Relaxed structures from a DFT study of Zn on Au's site in Au (Fm-3m)

They can include metastable forms and reference structures, such as a clean host or a free molecule. Learned potentials proposed many of the starting structures, and made any amorphous part.

A periodic cell (Au215Zn), relaxed in r2SCAN:
216
Lattice="0 12.3734 12.3734 12.3734 0 12.3734 12.3734 12.3734 0" pbc="T T T"
Zn 0 0 0
Au 2.03 2.03 0
Au 4.119 4.119 0
Au 6.187 6.187 0
Au 8.254 8.254 0
Au 10.343 10.343 0
Au 2.03 0 2.03
Au 0 2.03 2.03
Au 12.373 10.343 2.03
Au 10.343 12.373 2.03
Au 4.116 2.058 2.058
Au 2.058 4.116 2.058
Au 6.185 4.124 2.062
Au 4.124 6.185 2.062
Au 8.249 6.189 2.062
Au 6.189 8.249 2.062
Au 10.315 8.258 2.058
Au 8.258 10.315 2.058
Au 4.119 0 4.119
Au 2.058 2.058 4.116
Au 6.185 2.062 4.124
Au 0 4.119 4.119
Au 4.123 4.123 4.123
Au 8.249 4.125 4.125
Au 2.062 6.185 4.124
Au 6.187 6.187 4.124
Au 10.311 6.189 4.124
Au 4.125 8.249 4.125
Au 8.25 8.25 4.123
Au 12.373 8.254 4.119
Au 6.189 10.311 4.124
Au 10.315 10.315 4.116
Au 14.432 10.315 4.116
Au 8.254 12.373 4.119
Au 12.373 12.373 4.132
Au 10.315 14.432 4.116
Au 6.187 0 6.187
Au 4.124 2.062 6.185
Au 8.249 2.062 6.189
Au 2.062 4.124 6.185
Au 6.187 4.124 6.187
Au 10.311 4.124 6.189
Au 0 6.187 6.187
Au 4.124 6.187 6.187
Au 8.249 6.187 6.187
Au 12.373 6.187 6.187
Au 2.062 8.249 6.189
Au 6.187 8.249 6.187
Au 10.311 8.249 6.185
Au 14.435 8.249 6.185
Au 4.124 10.311 6.189
Au 8.249 10.311 6.185
Au 12.373 10.309 6.185
Au 16.497 10.311 6.185
Au 6.187 12.373 6.187
Au 10.309 12.373 6.185
Au 14.438 12.373 6.185
Au 8.249 14.435 6.185
Au 12.373 14.438 6.185
Au 10.311 16.497 6.185
Au 6.189 2.062 8.249
Au 4.125 4.125 8.249
Au 2.062 6.189 8.249
Au 6.187 6.187 8.249
Au 10.311 6.185 8.249
Au 14.435 6.185 8.249
Au 8.249 8.249 8.249
Au 12.373 8.248 8.248
Au 16.498 8.249 8.249
Au 6.185 10.311 8.249
Au 10.311 10.311 8.248
Au 14.436 10.311 8.248
Au 18.562 10.311 8.249
Au 8.248 12.373 8.248
Au 12.373 12.373 8.247
Au 16.499 12.373 8.248
Au 6.185 14.435 8.249
Au 10.311 14.436 8.248
Au 14.436 14.436 8.248
Au 8.249 16.498 8.249
Au 12.373 16.499 8.248
Au 10.311 18.562 8.249
Au 8.254 0 8.254
Au 10.315 2.058 8.258
Au 8.25 4.123 8.25
Au 12.373 4.119 8.254
Au 0 8.254 8.254
Au 4.123 8.25 8.25
Au 2.058 10.315 8.258
Au 4.119 12.373 8.254
Au 10.343 0 10.343
Au 12.373 2.03 10.343
Au 8.258 2.058 10.315
Au 6.189 4.124 10.311
Au 10.315 4.116 10.315
Au 14.432 4.116 10.315
Au 4.124 6.189 10.311
Au 8.249 6.185 10.311
Au 12.373 6.185 10.309
Au 16.497 6.185 10.311
Au 6.185 8.249 10.311
Au 10.311 8.248 10.311
Au 14.436 8.248 10.311
Au 18.562 8.249 10.311
Au 2.058 8.258 10.315
Au 0 10.343 10.343
Au 4.116 10.315 10.315
Au 8.248 10.311 10.311
Au 12.373 10.311 10.311
Au 16.499 10.311 10.311
Au 20.631 10.315 10.315
Au 2.03 12.373 10.343
Au 6.185 12.373 10.309
Au 10.311 12.373 10.311
Au 14.436 12.373 10.311
Au 18.562 12.373 10.309
Au 4.116 14.432 10.315
Au 8.248 14.436 10.311
Au 12.373 14.436 10.311
Au 16.499 14.436 10.311
Au 6.185 16.497 10.311
Au 10.311 16.499 10.311
Au 14.436 16.499 10.311
Au 8.249 18.562 10.311
Au 12.373 18.562 10.309
Au 10.315 20.631 10.315
Au 10.343 2.03 12.373
Au 8.254 4.119 12.373
Au 12.373 4.132 12.373
Au 6.187 6.187 12.373
Au 10.309 6.185 12.373
Au 14.438 6.185 12.373
Au 8.248 8.248 12.373
Au 12.373 8.247 12.373
Au 16.499 8.248 12.373
Au 4.119 8.254 12.373
Au 2.03 10.343 12.373
Au 6.185 10.309 12.373
Au 10.311 10.311 12.373
Au 14.436 10.311 12.373
Au 18.562 10.309 12.373
Au 4.132 12.373 12.373
Au 8.247 12.373 12.373
Au 12.373 12.373 12.373
Au 16.499 12.373 12.373
Au 20.614 12.373 12.373
Au 6.185 14.438 12.373
Au 10.311 14.436 12.373
Au 14.436 14.436 12.373
Au 18.562 14.438 12.373
Au 8.248 16.499 12.373
Au 12.373 16.499 12.373
Au 16.499 16.499 12.373
Au 10.309 18.562 12.373
Au 14.438 18.562 12.373
Au 12.373 20.614 12.373
Au 10.315 4.116 14.432
Au 8.249 6.185 14.435
Au 12.373 6.185 14.438
Au 6.185 8.249 14.435
Au 10.311 8.248 14.436
Au 14.436 8.248 14.436
Au 4.116 10.315 14.432
Au 8.248 10.311 14.436
Au 12.373 10.311 14.436
Au 16.499 10.311 14.436
Au 6.185 12.373 14.438
Au 10.311 12.373 14.436
Au 14.436 12.373 14.436
Au 18.562 12.373 14.438
Au 8.248 14.436 14.436
Au 12.373 14.436 14.436
Au 16.499 14.436 14.436
Au 20.631 14.432 14.432
Au 10.311 16.499 14.436
Au 14.436 16.499 14.436
Au 18.562 16.497 14.435
Au 12.373 18.562 14.438
Au 16.497 18.562 14.435
Au 14.432 20.631 14.432
Au 10.311 6.185 16.497
Au 8.249 8.249 16.498
Au 12.373 8.248 16.499
Au 6.185 10.311 16.497
Au 10.311 10.311 16.499
Au 14.436 10.311 16.499
Au 8.248 12.373 16.499
Au 12.373 12.373 16.499
Au 16.499 12.373 16.499
Au 10.311 14.436 16.499
Au 14.436 14.436 16.499
Au 18.562 14.435 16.497
Au 12.373 16.499 16.499
Au 16.498 16.498 16.498
Au 20.624 16.497 16.497
Au 14.435 18.562 16.497
Au 18.56 18.56 16.498
Au 16.497 20.624 16.497
Au 10.311 8.249 18.562
Au 8.249 10.311 18.562
Au 12.373 10.309 18.562
Au 10.309 12.373 18.562
Au 14.438 12.373 18.562
Au 12.373 14.438 18.562
Au 16.497 14.435 18.562
Au 14.435 16.497 18.562
Au 18.56 16.498 18.56
Au 16.498 18.56 18.56
Au 20.623 18.56 18.56
Au 18.56 20.623 18.56
Au 10.315 10.315 20.631
Au 12.373 12.373 20.614
Au 14.432 14.432 20.631
Au 16.497 16.497 20.624
Au 18.56 18.56 20.623
Au 20.624 20.624 20.624
